Relaxed structures from a DFT study of these cases:
- Mo(CO)6 adsorbed on a full inhibitor layer of bis(dimethylamino)dimethylsilane (bound by SiMe2(NMe2)2 → SiC6H17N2* + ½ H2; 2.0 per nm²) on bare Mo(110)
- the reaction Mo(CO)6 → Mo(CO)5* + CO* at a full inhibitor layer of bis(dimethylamino)dimethylsilane (bound by SiMe2(NMe2)2 → SiC6H17N2* + ½ H2; 2.0 per nm²) on bare Mo(110)
- the reaction [C6H17N2Si]* + Mo(CO)6 → [C6H17N2Si]Mo(CO)5* + CO at a full inhibitor layer of bis(dimethylamino)dimethylsilane (bound by SiMe2(NMe2)2 → SiC6H17N2* + ½ H2; 2.0 per nm²) on bare Mo(110)
- Mo(CO)6 adsorbed on a full inhibitor layer of bis(dimethylamino)dimethylsilane (bound by SiMe2(NMe2)2 → SiC6H17N2* + ½ H2; 2.0 per nm²), less one molecule per cell, on bare Mo(110)

They can include metastable forms and reference structures, such as a clean host or a free molecule. Learned potentials proposed many of the starting structures, and made any amorphous part.

A slab (C24H51Mo89N6O6Si3), relaxed in r2SCAN+rVV10 with the first 44 atoms held:
179
Lattice="12.9631 0 0 -6.1003 11.8623 0 0 0 30" pbc="T T F"
Mo 6.482 0 6
Mo 9.15 0.539 6
Mo 11.819 1.078 6
Mo 1.525 1.618 6
Mo 4.194 2.157 6
Mo 6.863 2.696 6
Mo 9.532 3.235 6
Mo -0.762 3.774 6
Mo 1.906 4.314 6
Mo 4.575 4.853 6
Mo 7.244 5.392 6
Mo -3.05 5.931 6
Mo -0.381 6.47 6
Mo 2.288 7.01 6
Mo 4.957 7.549 6
Mo 7.625 8.088 6
Mo -2.669 8.627 6
Mo 0 9.166 6
Mo 2.669 9.706 6
Mo 5.338 10.245 6
Mo -4.957 10.784 6
Mo -2.288 11.323 6
Mo 0 0 8.223
Mo 2.669 0.539 8.223
Mo 5.338 1.078 8.223
Mo 8.007 1.618 8.223
Mo 10.676 2.157 8.223
Mo 0.381 2.696 8.223
Mo 3.05 3.235 8.223
Mo 5.719 3.774 8.223
Mo 8.388 4.314 8.223
Mo -1.906 4.853 8.223
Mo 0.763 5.392 8.223
Mo 3.431 5.931 8.223
Mo 6.1 6.47 8.223
Mo 8.769 7.01 8.223
Mo -1.525 7.549 8.223
Mo 1.144 8.088 8.223
Mo 3.813 8.627 8.223
Mo 6.482 9.166 8.223
Mo -3.813 9.706 8.223
Mo -1.144 10.245 8.223
Mo 1.525 10.784 8.223
Mo 4.194 11.323 8.223
Mo 6.871 2.686 10.432
Mo -0.378 6.456 10.448
Mo 2.261 7.022 10.423
Mo 5.359 10.238 10.44
Mo -4.972 10.796 10.435
Mo 6.479 0.004 10.461
Mo 9.163 0.545 10.478
Mo 11.812 1.076 10.465
Mo 1.546 1.627 10.465
Mo 4.202 2.157 10.459
Mo 9.516 3.229 10.479
Mo -0.79 3.76 10.462
Mo 1.912 4.319 10.47
Mo 4.561 4.849 10.454
Mo 7.256 5.404 10.474
Mo -3.043 5.942 10.477
Mo 4.942 7.543 10.465
Mo 7.634 8.098 10.471
Mo -2.675 8.617 10.482
Mo -0.009 9.163 10.461
Mo 2.671 9.715 10.459
Mo -2.288 11.312 10.462
Mo 5.653 3.801 12.546
Mo 2.681 0.571 12.567
Mo 5.326 1.097 12.59
Mo 7.971 1.647 12.644
Mo 0.36 2.684 12.553
Mo 8.407 4.342 12.585
Mo -1.933 4.829 12.583
Mo 0.812 5.368 12.555
Mo 3.471 5.916 12.621
Mo 6.122 6.522 12.613
Mo 1.166 8.053 12.56
Mo 3.812 8.607 12.566
Mo 6.488 9.186 12.571
Mo -3.759 9.709 12.631
Mo -1.153 10.297 12.636
Mo 1.539 10.715 12.623
Mo 4.155 11.329 12.611
Mo 6.861 11.853 12.58
Mo 2.987 3.196 12.749
Mo -1.491 7.507 12.655
Mo 10.713 2.11 12.759
Mo 8.713 7.049 12.756
C 4.97 5.35 14.316
H 5.598 4.377 14.425
C -2.674 10.046 14.621
C 3.094 10.911 14.576
H 5.697 6.118 14.704
H -1.575 10.298 14.72
H 2.001 10.63 14.683
H 0.692 3.366 14.911
H -2.303 5.53 14.945
H 8.721 3.568 14.995
H 1.271 5.06 14.984
H -0.099 1.023 15.135
H 5.8 1.56 15.135
N 7.896 1.631 15.058
N -1.414 7.439 15.053
H 6.582 8.186 15.138
H 7.723 9.538 15.09
H 3.586 10.082 15.1
H 5.676 11.487 15.075
N 10.811 1.532 15.216
N 2.762 3.602 15.214
H 0.691 7.43 15.175
N 8.617 7.594 15.202
H 3.895 7.69 15.201
H -3.141 10.887 15.151
H -0.571 5.538 15.287
H 6.998 3.496 15.356
C 1.384 4.057 15.414
H -0.033 9.032 15.38
H 0.468 11.848 15.363
Si 9.298 0.621 15.52
C 11.93 0.608 15.537
H 2.156 1.611 15.503
C 7.955 3.016 15.55
C -1.508 6.042 15.503
Si -2.805 8.456 15.536
C 7.534 8.557 15.541
C 6.653 1.045 15.604
C -0.155 7.976 15.62
H 3.879 1.879 15.736
H 10.405 3.546 15.762
Si 3.922 4.886 15.766
H 9 5.581 15.774
H 7.316 6.063 15.808
C 2.897 2.308 15.91
H -0.898 3.031 15.978
C 8.333 6.397 16.021
C 11.029 2.718 16.074
C 3.491 7.6 16.216
H 2.62 8.265 16.281
H 1.106 4.106 16.477
N 3.11 6.229 16.484
H 12.038 0.481 16.624
H 8.161 3.069 16.631
H -1.706 5.961 16.584
H 7.433 8.669 16.628
H 6.59 1.184 16.692
H -0.123 7.834 16.709
H 5.423 3.164 16.876
H 4.244 7.971 16.932
H 2.732 2.414 16.99
H 10.845 2.492 17.133
C 4.948 4.108 17.137
H 8.403 6.618 17.095
C 9.192 0.32 17.376
H 5.738 4.812 17.419
C -2.706 8.647 17.408
O 4.13 0.044 17.636
H 2.25 11.518 17.588
H -1.829 9.237 17.68
H 3.991 11.672 17.732
C 2.513 6.086 17.8
H -3.58 9.183 17.789
H 1.582 6.662 17.865
H -2.646 7.697 17.947
H 9.061 1.221 17.981
H 4.346 3.93 18.033
H 2.269 5.046 18.017
C 3.279 0.134 18.397
O 6.577 10.306 18.396
H 3.182 6.446 18.597
O 0.437 2.843 18.678
C -5.587 10.95 18.908
C 0.971 1.917 19.093
Mo 1.874 0.261 19.893
C -3.359 10.44 20.703
C 3.186 1.475 20.911
O -2.874 9.501 21.136
C 0.575 0.36 21.482
O 3.914 2.16 21.467
O -0.143 0.417 22.369

A slab (C24H51Mo89N6O6Si3), relaxed in r2SCAN+rVV10 with the first 44 atoms held:
179
Lattice="12.9631 0 0 -6.1003 11.8623 0 0 0 30" pbc="T T F"
Mo 6.482 0 6
Mo 9.15 0.539 6
Mo 11.819 1.078 6
Mo 1.525 1.618 6
Mo 4.194 2.157 6
Mo 6.863 2.696 6
Mo 9.532 3.235 6
Mo -0.762 3.774 6
Mo 1.906 4.314 6
Mo 4.575 4.853 6
Mo 7.244 5.392 6
Mo -3.05 5.931 6
Mo -0.381 6.47 6
Mo 2.288 7.01 6
Mo 4.957 7.549 6
Mo 7.625 8.088 6
Mo -2.669 8.627 6
Mo 0 9.166 6
Mo 2.669 9.706 6
Mo 5.338 10.245 6
Mo -4.957 10.784 6
Mo -2.288 11.323 6
Mo 0 0 8.223
Mo 2.669 0.539 8.223
Mo 5.338 1.078 8.223
Mo 8.007 1.618 8.223
Mo 10.676 2.157 8.223
Mo 0.381 2.696 8.223
Mo 3.05 3.235 8.223
Mo 5.719 3.774 8.223
Mo 8.388 4.314 8.223
Mo -1.906 4.853 8.223
Mo 0.763 5.392 8.223
Mo 3.431 5.931 8.223
Mo 6.1 6.47 8.223
Mo 8.769 7.01 8.223
Mo -1.525 7.549 8.223
Mo 1.144 8.088 8.223
Mo 3.813 8.627 8.223
Mo 6.482 9.166 8.223
Mo -3.813 9.706 8.223
Mo -1.144 10.245 8.223
Mo 1.525 10.784 8.223
Mo 4.194 11.323 8.223
Mo 6.87 2.686 10.433
Mo -0.378 6.456 10.448
Mo 2.261 7.022 10.424
Mo 5.359 10.238 10.44
Mo -4.972 10.796 10.436
Mo 6.479 0.004 10.462
Mo 9.163 0.546 10.478
Mo 11.812 1.076 10.465
Mo 1.546 1.628 10.465
Mo 4.202 2.157 10.459
Mo 9.516 3.229 10.48
Mo -0.789 3.76 10.462
Mo 1.912 4.319 10.47
Mo 4.561 4.849 10.454
Mo 7.256 5.404 10.474
Mo -3.043 5.942 10.477
Mo 4.942 7.543 10.466
Mo 7.634 8.098 10.471
Mo -2.675 8.617 10.483
Mo -0.009 9.163 10.462
Mo 2.67 9.715 10.459
Mo -2.288 11.312 10.463
Mo 5.653 3.8 12.547
Mo 2.681 0.57 12.567
Mo 5.326 1.097 12.592
Mo 7.97 1.646 12.645
Mo 0.361 2.685 12.553
Mo 8.407 4.342 12.585
Mo -1.932 4.829 12.583
Mo 0.811 5.369 12.556
Mo 3.47 5.916 12.622
Mo 6.122 6.523 12.613
Mo 1.167 8.053 12.561
Mo 3.813 8.607 12.566
Mo 6.488 9.186 12.571
Mo -3.76 9.708 12.633
Mo -1.154 10.296 12.637
Mo 1.539 10.716 12.624
Mo 4.155 11.33 12.612
Mo 6.859 11.853 12.58
Mo 2.989 3.196 12.748
Mo -1.491 7.506 12.657
Mo 10.711 2.111 12.761
Mo 8.714 7.05 12.758
C 4.971 5.351 14.317
H 5.601 4.38 14.426
C -2.677 10.046 14.622
C 3.097 10.912 14.578
H 5.697 6.12 14.705
H -1.578 10.299 14.721
H 2.005 10.63 14.685
H 0.7 3.35 14.91
H -2.288 5.525 14.949
H 8.713 3.571 14.991
H 1.27 5.046 14.99
H -0.095 1.037 15.134
H 5.802 1.552 15.134
N 7.898 1.63 15.058
N -1.413 7.441 15.055
H 6.581 8.179 15.139
H 7.719 9.533 15.1
H 3.591 10.083 15.102
H 5.685 11.496 15.074
N 10.813 1.537 15.216
N 2.769 3.596 15.212
H 0.692 7.441 15.176
N 8.618 7.59 15.202
H 3.897 7.687 15.205
H -3.146 10.886 15.153
H -0.558 5.547 15.301
H 6.99 3.49 15.355
C 1.388 4.042 15.415
H -0.038 9.041 15.378
H 0.476 11.843 15.367
Si 9.301 0.623 15.522
C 11.935 0.617 15.537
H 2.173 1.601 15.497
C 7.95 3.016 15.547
C -1.501 6.045 15.509
Si -2.807 8.455 15.537
C 7.532 8.549 15.546
C 6.656 1.041 15.605
C -0.156 7.984 15.62
H 3.894 1.876 15.731
H 10.381 3.54 15.782
Si 3.923 4.884 15.766
H 9.007 5.576 15.764
H 7.322 6.053 15.803
C 2.91 2.301 15.905
H -0.908 3.057 15.953
C 8.338 6.389 16.016
C 11.028 2.724 16.073
C 3.488 7.596 16.218
H 2.617 8.261 16.279
H 1.111 4.085 16.479
N 3.106 6.224 16.482
H 12.043 0.491 16.623
H 8.159 3.071 16.628
H -1.705 5.967 16.59
H 7.431 8.653 16.633
H 6.593 1.183 16.692
H -0.123 7.846 16.71
H 5.423 3.164 16.882
H 4.237 7.966 16.938
H 2.745 2.404 16.986
H 10.873 2.489 17.135
C 4.95 4.11 17.139
H 8.41 6.606 17.091
C 9.198 0.326 17.378
H 5.741 4.814 17.417
C -2.711 8.647 17.409
O 4.142 0.043 17.639
H 2.257 11.524 17.594
H -1.832 9.233 17.683
H 3.998 11.68 17.734
C 2.506 6.08 17.796
H -3.583 9.188 17.786
H 1.574 6.656 17.86
H -2.657 7.698 17.949
H 9.068 1.229 17.98
H 4.348 3.936 18.036
H 2.261 5.039 18.012
C 3.285 0.133 18.394
O 6.571 10.318 18.361
H 3.173 6.439 18.595
O 0.435 2.845 18.673
C -5.594 10.954 18.883
C 0.969 1.918 19.087
Mo 1.867 0.256 19.879
C -3.378 10.427 20.684
C 3.177 1.465 20.907
O -2.907 9.479 21.116
C 0.554 0.344 21.458
O 3.904 2.152 21.46
O -0.173 0.386 22.338

A slab (C24H51Mo89N6O6Si3), relaxed in r2SCAN+rVV10 with the first 44 atoms held:
179
Lattice="12.9631 0 0 -6.1003 11.8623 0 0 0 30" pbc="T T F"
Mo 6.482 0 6
Mo 9.15 0.539 6
Mo 11.819 1.078 6
Mo 1.525 1.618 6
Mo 4.194 2.157 6
Mo 6.863 2.696 6
Mo 9.532 3.235 6
Mo -0.762 3.774 6
Mo 1.906 4.314 6
Mo 4.575 4.853 6
Mo 7.244 5.392 6
Mo -3.05 5.931 6
Mo -0.381 6.47 6
Mo 2.288 7.01 6
Mo 4.957 7.549 6
Mo 7.625 8.088 6
Mo -2.669 8.627 6
Mo 0 9.166 6
Mo 2.669 9.706 6
Mo 5.338 10.245 6
Mo -4.957 10.784 6
Mo -2.288 11.323 6
Mo 0 0 8.223
Mo 2.669 0.539 8.223
Mo 5.338 1.078 8.223
Mo 8.007 1.618 8.223
Mo 10.676 2.157 8.223
Mo 0.381 2.696 8.223
Mo 3.05 3.235 8.223
Mo 5.719 3.774 8.223
Mo 8.388 4.314 8.223
Mo -1.906 4.853 8.223
Mo 0.763 5.392 8.223
Mo 3.431 5.931 8.223
Mo 6.1 6.47 8.223
Mo 8.769 7.01 8.223
Mo -1.525 7.549 8.223
Mo 1.144 8.088 8.223
Mo 3.813 8.627 8.223
Mo 6.482 9.166 8.223
Mo -3.813 9.706 8.223
Mo -1.144 10.245 8.223
Mo 1.525 10.784 8.223
Mo 4.194 11.323 8.223
Mo 11.81 1.09 10.441
Mo 1.513 1.608 10.39
Mo -0.787 3.787 10.434
Mo 2.296 7.012 10.448
Mo 2.657 9.714 10.443
Mo -4.97 10.783 10.441
Mo -2.262 11.322 10.448
Mo 6.489 0.027 10.452
Mo 9.145 0.53 10.483
Mo 4.173 2.151 10.463
Mo 6.842 2.681 10.458
Mo 9.509 3.216 10.471
Mo 1.912 4.312 10.479
Mo 4.584 4.857 10.464
Mo 7.28 5.398 10.458
Mo -3.025 5.96 10.504
Mo -0.366 6.467 10.451
Mo 4.962 7.547 10.473
Mo 7.635 8.066 10.475
Mo -2.688 8.62 10.464
Mo -0.01 9.163 10.482
Mo 5.344 10.245 10.451
Mo 0.793 5.401 12.541
Mo 2.623 0.56 12.601
Mo 10.648 2.171 12.61
Mo 0.329 2.726 12.636
Mo 3.063 3.284 12.628
Mo 5.716 3.781 12.55
Mo 8.384 4.316 12.563
Mo -1.91 4.864 12.55
Mo 1.176 8.071 12.57
Mo 3.829 8.539 12.585
Mo 6.483 9.172 12.645
Mo -3.811 9.667 12.59
Mo -1.079 10.286 12.555
Mo 4.186 11.312 12.588
Mo 5.341 1.12 12.701
Mo 7.991 1.596 12.731
Mo 3.44 5.923 12.684
Mo 6.088 6.467 12.651
Mo 1.602 10.759 12.668
Mo 6.855 11.859 12.686
Mo 8.745 6.944 12.78
Mo -1.461 7.559 12.766
C 3.624 0.964 14.27
C -2.303 9.332 14.294
C 6.584 10.717 14.327
C -0.381 2.887 14.469
C 4.4 6.917 14.484
H -3.276 9.91 14.538
H 5.533 6.931 14.6
C 2.913 10.73 14.573
H 9.826 3.054 14.666
H 4.152 8.001 14.656
H -1.557 10.092 14.658
H 4.016 10.93 14.66
O 4.696 1.249 14.839
H 3.717 3.814 14.835
O 6.107 9.65 14.786
H 10.432 1.37 14.907
H -1.47 5.118 14.912
H 1.205 7.449 14.886
H 2.835 9.7 14.947
N -0.879 7.131 15.021
N 8.324 1.622 15.051
H 0.273 5.378 15.145
C 9.694 2.118 15.236
H 2.046 3.272 15.212
N 9.135 7.021 15.22
H 7.524 3.539 15.284
H 9.689 4.968 15.292
H 0.244 8.928 15.252
Mo 1.581 0.061 15.361
C -0.727 5.737 15.413
C 0.335 7.86 15.442
H 7.087 7.392 15.546
Si -2.347 7.974 15.53
H -0.135 11.183 15.54
O -0.745 3.035 15.58
C 2.945 3.736 15.632
H 8.086 8.831 15.578
H 6.395 2.243 15.674
H 5.934 4.643 15.723
C 7.43 2.56 15.754
H 8.052 5.344 15.811
C 9.085 5.682 15.841
C 8.044 7.789 15.873
Si 2.201 11.846 15.863
N 2.652 5.051 16.17
Si 4.018 6.129 16.177
H 9.928 2.343 16.281
H 4.239 9.055 16.314
H 3.361 3.041 16.378
C 0.5 11.383 16.401
H 5.026 11.586 16.399
H -0.854 5.597 16.494
H 0.557 7.695 16.503
C 5.517 5.098 16.623
C -3.057 11.726 16.606
C 1.052 1.308 16.735
C -5.287 10.783 16.72
H 7.711 2.651 16.814
H 9.403 5.708 16.893
H 6.094 0.285 16.985
H 8.108 7.719 16.964
H 0.567 10.484 17.02
H 0.873 4.379 17.055
H 6.291 5.714 17.087
C 10.698 0.044 17.349
N 9.247 0.081 17.299
H 5.266 4.292 17.318
C 1.776 4.924 17.328
C -2.229 8.388 17.338
C 4.145 8.703 17.337
N 3.738 7.313 17.401
H -1.348 9.005 17.524
O -2.282 11.607 17.464
H 11.131 1.023 17.593
O 7.304 10.161 17.63
O 0.791 1.945 17.67
H 1.508 5.909 17.71
H -3.09 8.956 17.693
H 5.121 8.859 17.817
H 3.414 9.344 17.845
H -2.143 7.483 17.949
H 2.241 4.345 18.141
H 4.936 11.2 18.113
H 7.605 0.409 18.584
C 8.693 0.389 18.604
C 3.817 6.847 18.78
H 3.652 5.774 18.857
H 9.045 1.364 18.969
H 4.803 7.068 19.215
H 2.905 11.5 19.342
H 3.063 7.346 19.402

A slab (C24H51Mo89N6O6Si3), relaxed in r2SCAN+rVV10 with the first 44 atoms held:
179
Lattice="12.9631 0 0 -6.1003 11.8623 0 0 0 30" pbc="T T F"
Mo 6.482 0 6
Mo 9.15 0.539 6
Mo 11.819 1.078 6
Mo 1.525 1.618 6
Mo 4.194 2.157 6
Mo 6.863 2.696 6
Mo 9.532 3.235 6
Mo -0.762 3.774 6
Mo 1.906 4.314 6
Mo 4.575 4.853 6
Mo 7.244 5.392 6
Mo -3.05 5.931 6
Mo -0.381 6.47 6
Mo 2.288 7.01 6
Mo 4.957 7.549 6
Mo 7.625 8.088 6
Mo -2.669 8.627 6
Mo 0 9.166 6
Mo 2.669 9.706 6
Mo 5.338 10.245 6
Mo -4.957 10.784 6
Mo -2.288 11.323 6
Mo 0 0 8.223
Mo 2.669 0.539 8.223
Mo 5.338 1.078 8.223
Mo 8.007 1.618 8.223
Mo 10.676 2.157 8.223
Mo 0.381 2.696 8.223
Mo 3.05 3.235 8.223
Mo 5.719 3.774 8.223
Mo 8.388 4.314 8.223
Mo -1.906 4.853 8.223
Mo 0.763 5.392 8.223
Mo 3.431 5.931 8.223
Mo 6.1 6.47 8.223
Mo 8.769 7.01 8.223
Mo -1.525 7.549 8.223
Mo 1.144 8.088 8.223
Mo 3.813 8.627 8.223
Mo 6.482 9.166 8.223
Mo -3.813 9.706 8.223
Mo -1.144 10.245 8.223
Mo 1.525 10.784 8.223
Mo 4.194 11.323 8.223
Mo 6.873 2.7 10.44
Mo -0.381 6.46 10.446
Mo 2.277 7.023 10.44
Mo 5.354 10.236 10.437
Mo -4.973 10.793 10.436
Mo 6.48 0.005 10.464
Mo 9.158 0.545 10.474
Mo 11.811 1.073 10.466
Mo 1.543 1.626 10.461
Mo 4.206 2.167 10.462
Mo 9.52 3.226 10.471
Mo -0.781 3.759 10.463
Mo 1.911 4.32 10.471
Mo 4.567 4.849 10.461
Mo 7.261 5.397 10.465
Mo -3.039 5.937 10.468
Mo 4.943 7.551 10.459
Mo 7.634 8.096 10.462
Mo -2.678 8.621 10.477
Mo -0.003 9.162 10.463
Mo 2.665 9.714 10.459
Mo -2.287 11.318 10.461
Mo -0.002 0.005 12.568
Mo 2.691 0.585 12.567
Mo 5.333 1.091 12.575
Mo 7.978 1.642 12.646
Mo 0.406 2.719 12.56
Mo 5.668 3.828 12.589
Mo 8.396 4.347 12.588
Mo -1.933 4.813 12.587
Mo 0.785 5.354 12.558
Mo 3.459 5.911 12.638
Mo 6.139 6.515 12.56
Mo -1.499 7.514 12.641
Mo 1.154 8.054 12.58
Mo 3.813 8.582 12.58
Mo 6.484 9.174 12.572
Mo -3.757 9.711 12.609
Mo -1.152 10.301 12.641
Mo 1.534 10.717 12.634
Mo 4.138 11.308 12.598
Mo 10.728 2.107 12.719
Mo 3.054 3.241 12.737
Mo 8.721 7.055 12.733
C 4.071 4.296 14.518
H 5.215 4.175 14.552
H 3.995 5.436 14.589
C -2.684 10.033 14.606
C 3.093 10.923 14.592
H -1.587 10.28 14.722
H 1.987 10.713 14.71
H -0.02 0.878 14.864
H 8.933 3.574 14.929
H -2.421 5.549 14.927
H 7.678 9.574 14.904
H 5.665 11.389 14.854
N 7.997 1.69 15.044
N -1.469 7.424 15.023
H 6.523 8.217 15.029
N 10.927 1.484 15.104
H -0.67 5.485 15.118
H 0.639 7.448 15.134
N 8.557 7.632 15.131
H 3.54 10.067 15.119
H -3.154 10.865 15.141
H 7.195 3.614 15.249
C 12.01 0.492 15.317
H 5.896 1.723 15.269
H 1.789 2.432 15.3
H 6.606 0.111 15.407
H 1.472 5.127 15.354
C -1.568 6.017 15.437
C 7.478 8.618 15.407
H -0.111 9.029 15.386
Si 9.384 0.651 15.503
H 2.503 0.845 15.486
C 8.121 3.087 15.485
H 7.233 6.077 15.542
Si -2.852 8.446 15.519
H -0.692 3.021 15.559
C -0.214 7.966 15.599
C 6.756 1.161 15.659
H 10.592 3.454 15.841
H 8.912 5.649 15.831
H 3.139 6.79 15.803
C 11.312 2.649 15.931
C 8.186 6.448 15.93
C 2.21 1.748 16.043
H 12.207 0.333 16.387
Si 3.874 3.923 16.379
C 1.395 4.981 16.445
H -1.683 5.907 16.528
H 7.369 8.799 16.486
H 8.31 3.17 16.567
H 0.981 3.994 16.638
N 3.345 2.331 16.716
H -0.175 7.806 16.684
H 6.782 1.276 16.751
H 1.424 1.466 16.757
H 6.026 5.059 16.774
H 0.71 5.722 16.849
C 3.159 6.523 16.868
H 11.419 2.371 16.987
H 8.071 6.702 16.993
H 4.275 0.484 17.075
N 2.711 5.124 17.095
H 4.17 6.665 17.25
C 5.464 4.282 17.292
C 9.363 0.449 17.369
H 6.114 3.412 17.371
H 2.493 7.209 17.398
C -2.789 8.624 17.384
C 3.962 1.385 17.624
H -1.898 9.185 17.673
H 2.446 11.648 17.662
H 4.188 11.844 17.716
H -3.651 9.186 17.754
H 9.247 1.386 17.919
H -2.759 7.673 17.921
H 4.834 1.809 18.115
H 5.264 4.639 18.302
H 3.26 1.067 18.406
C 0.124 10.632 18.518
O 0.429 2.296 18.974
C 1.101 3.218 19.117
C 0.734 6.126 19.311
O -0.16 6.85 19.329
Mo 2.296 4.828 19.484
O -0.128 11.152 19.485
C 3.546 6.383 19.931
C 3.791 3.558 20.041
O 4.246 7.241 20.229
O 4.589 2.878 20.51
C 1.781 4.726 21.379
O 1.472 4.673 22.487

A slab (C23H51Mo89N6O5Si3), relaxed in r2SCAN+rVV10 with the first 44 atoms held:
177
Lattice="12.9631 0 0 -6.1003 11.8623 0 0 0 30" pbc="T T F"
Mo 6.482 0 6
Mo 9.15 0.539 6
Mo 11.819 1.078 6
Mo 1.525 1.618 6
Mo 4.194 2.157 6
Mo 6.863 2.696 6
Mo 9.532 3.235 6
Mo -0.762 3.774 6
Mo 1.906 4.314 6
Mo 4.575 4.853 6
Mo 7.244 5.392 6
Mo -3.05 5.931 6
Mo -0.381 6.47 6
Mo 2.288 7.01 6
Mo 4.957 7.549 6
Mo 7.625 8.088 6
Mo -2.669 8.627 6
Mo 0 9.166 6
Mo 2.669 9.706 6
Mo 5.338 10.245 6
Mo -4.957 10.784 6
Mo -2.288 11.323 6
Mo 0 0 8.223
Mo 2.669 0.539 8.223
Mo 5.338 1.078 8.223
Mo 8.007 1.618 8.223
Mo 10.676 2.157 8.223
Mo 0.381 2.696 8.223
Mo 3.05 3.235 8.223
Mo 5.719 3.774 8.223
Mo 8.388 4.314 8.223
Mo -1.906 4.853 8.223
Mo 0.763 5.392 8.223
Mo 3.431 5.931 8.223
Mo 6.1 6.47 8.223
Mo 8.769 7.01 8.223
Mo -1.525 7.549 8.223
Mo 1.144 8.088 8.223
Mo 3.813 8.627 8.223
Mo 6.482 9.166 8.223
Mo -3.813 9.706 8.223
Mo -1.144 10.245 8.223
Mo 1.525 10.784 8.223
Mo 4.194 11.323 8.223
Mo 6.873 2.701 10.438
Mo -0.38 6.459 10.447
Mo 2.279 7.023 10.441
Mo 5.354 10.236 10.438
Mo -4.973 10.793 10.437
Mo 6.479 0.005 10.465
Mo 9.158 0.545 10.474
Mo 11.81 1.072 10.466
Mo 1.542 1.626 10.46
Mo 4.206 2.166 10.461
Mo 9.52 3.226 10.471
Mo -0.781 3.757 10.464
Mo 1.912 4.32 10.472
Mo 4.568 4.849 10.462
Mo 7.261 5.398 10.464
Mo -3.039 5.937 10.469
Mo 4.943 7.551 10.459
Mo 7.634 8.097 10.463
Mo -2.678 8.62 10.478
Mo -0.004 9.162 10.463
Mo 2.664 9.715 10.459
Mo -2.288 11.317 10.463
Mo -0.003 0.003 12.567
Mo 2.688 0.585 12.567
Mo 5.337 1.088 12.57
Mo 7.978 1.643 12.644
Mo 0.402 2.717 12.557
Mo 5.669 3.83 12.59
Mo 8.394 4.345 12.588
Mo -1.936 4.812 12.589
Mo 0.788 5.353 12.556
Mo 3.46 5.913 12.64
Mo 6.139 6.515 12.561
Mo -1.496 7.513 12.637
Mo 1.155 8.053 12.581
Mo 3.814 8.582 12.58
Mo 6.485 9.175 12.573
Mo -3.756 9.709 12.614
Mo -1.154 10.297 12.645
Mo 1.533 10.715 12.633
Mo 4.139 11.309 12.601
Mo 10.725 2.104 12.722
Mo 3.058 3.244 12.729
Mo 8.72 7.051 12.733
C 4.072 4.287 14.525
H 5.218 4.192 14.556
H 3.97 5.425 14.607
C -2.682 10.006 14.613
C 3.084 10.921 14.59
H -1.586 10.263 14.729
H 1.978 10.705 14.702
H -0.041 0.87 14.878
H 8.911 3.579 14.928
H -2.439 5.533 14.893
H 7.682 9.553 14.91
H 5.647 11.381 14.902
N 7.984 1.69 15.037
N -1.467 7.395 15.017
N 10.908 1.481 15.113
H -0.684 5.448 15.075
H 0.642 7.401 15.131
N 8.563 7.613 15.144
H 6.529 8.197 15.052
H 3.532 10.066 15.118
H 2.84 0.893 15.178
H 5.882 1.724 15.248
H -3.161 10.829 15.153
C 11.992 0.493 15.345
H 1.845 2.337 15.255
H 7.175 3.61 15.26
H 1.5 5.086 15.31
H 6.591 0.112 15.385
C -1.578 5.983 15.407
C 7.486 8.6 15.421
H -0.098 8.983 15.401
Si 9.365 0.648 15.505
C 8.105 3.085 15.486
Si -2.842 8.422 15.526
C 6.74 1.161 15.643
H -0.711 3.013 15.573
H 7.243 6.054 15.56
C -0.208 7.918 15.602
H 10.573 3.462 15.818
C 2.389 1.622 15.878
C 11.284 2.654 15.932
H 8.924 5.634 15.854
C 8.194 6.43 15.947
H 3.133 6.752 15.913
H 12.193 0.361 16.417
Si 3.878 3.883 16.38
C 1.382 4.882 16.387
H 1.669 1.087 16.511
H 0.992 3.873 16.511
H -1.689 5.854 16.496
H 7.385 8.788 16.499
H 8.301 3.162 16.567
H 6.759 1.274 16.734
N 3.402 2.265 16.675
H -0.173 7.739 16.685
H 5.972 5.101 16.838
H 0.658 5.58 16.799
H 4.409 0.457 17.043
H 11.371 2.389 16.994
C 3.086 6.441 16.966
H 8.078 6.688 17.008
N 2.662 5.024 17.103
C 5.44 4.283 17.323
C 9.328 0.444 17.371
H 6.125 3.439 17.383
H 4.061 6.593 17.426
C -2.761 8.603 17.391
H 2.363 7.084 17.474
C 4.024 1.329 17.591
H -1.892 9.2 17.677
H 2.392 11.669 17.671
H 4.139 11.814 17.72
H -3.641 9.13 17.769
H 9.24 1.385 17.92
H -2.691 7.653 17.926
H 4.849 1.786 18.133
H 3.301 0.959 18.33
H 5.212 4.598 18.342
O 0.571 1.9 18.704
C 1.141 2.873 18.929
C 0.456 5.695 19.251
O -0.521 6.303 19.259
Mo 2.145 4.57 19.446
C 3.73 3.435 20.037
C 3.198 6.216 20.049
O 3.792 7.117 20.435
O 4.567 2.821 20.527
C 1.546 4.312 21.301
O 1.181 4.162 22.383
